Relaxed structures from a DFT study of a free-standing 1.03 nm diameter [110] nanowire of Ag (Fm-3m); 14 atoms per repeat

They can include metastable forms, forms that only their symmetry keeps from distorting, and reference structures, such as a clean host or a free molecule. Many lattices were held, and may come from another functional.

A wire (14 Ag atoms), relaxed in PBEsol:
14
Lattice="2.9027 0 0 0 19.7 0 0 -9.85 17.0607" pbc="T F F"
Ag 1.451 4.94 5.034
Ag 0 2.551 5.114
Ag 0 7.336 5.12
Ag 0 0.913 7.432
Ag 1.451 3.295 7.378
Ag 0 5.739 7.379
Ag 1.451 8.216 7.35
Ag 0 8.937 9.629
Ag 1.451 1.634 9.71
Ag 0 4.111 9.682
Ag 1.451 6.555 9.683
Ag 0 2.514 11.941
Ag 0 7.299 11.947
Ag 1.451 4.91 12.027

A wire (14 Ag atoms), relaxed in r2SCAN:
14
Lattice="2.9027 0 0 0 19.7 0 0 -9.85 17.0607" pbc="T F F"
Ag 1.451 4.933 4.98
Ag 0 2.491 5.067
Ag 0 7.371 5.073
Ag 1.451 8.269 7.34
Ag 0 0.848 7.39
Ag 1.451 3.27 7.36
Ag 0 5.751 7.362
Ag 1.451 1.581 9.721
Ag 0 4.099 9.698
Ag 1.451 6.58 9.701
Ag 0 9.002 9.67
Ag 0 2.479 11.988
Ag 0 7.359 11.994
Ag 1.451 4.917 12.08
